Relaxed crystal structures

KErO2 (R-3m), relaxed in HSE06:
{"group": "R-3m", "cell": {"a": 3.414, "c": 18.577}, "sites": [["K", "3a", 0, 0, 0], ["Er", "3b", 0, 0, 0.5], ["O", "6c", 0, 0, 0.2279]]}

NaBO2 (R-3c), relaxed in HSE06:
{"group": "R-3c", "cell": {"a": 11.8, "c": 10.443}, "sites": [["Na", "18e", 0.6939, 0, 0.25], ["B", "18e", 0.1218, 0, 0.25], ["O", "18e", 0.2329, 0, 0.25], ["O", "18e", 0.8838, 0, 0.25]]}

NaBO2 (R-3c), relaxed in HSE06:
{"group": "R-3c", "cell": {"a": 11.888, "c": 6.489}, "sites": [["Na", "18e", 0.4367, 0, 0.25], ["B", "18e", 0.1207, 0, 0.25], ["O", "18e", 0.2304, 0, 0.25], ["O", "18e", 0.884, 0, 0.25]]}

LiBO2 (P41212), relaxed in HSE06:
{"group": "P4_12_12", "cell": {"a": 4.427, "c": 5.896}, "sites": [["B", "4a", 0.1905, 0.1905, 0], ["Li", "4a", 0.7989, 0.7989, 0], ["O", "8b", 0.3605, 0.2702, 0.796]]}

MgBeO2 (Pna21), relaxed in HSE06:
{"group": "Pna2_1", "cell": {"a": 5.13, "b": 6.005, "c": 4.677}, "sites": [["Be", "4a", 0.0702, 0.1247, 0], ["Mg", "4a", 0.4005, 0.1212, 0.4852], ["O", "4a", 0.0465, 0.0982, 0.3479], ["O", "4a", 0.3915, 0.1505, 0.9111]]}
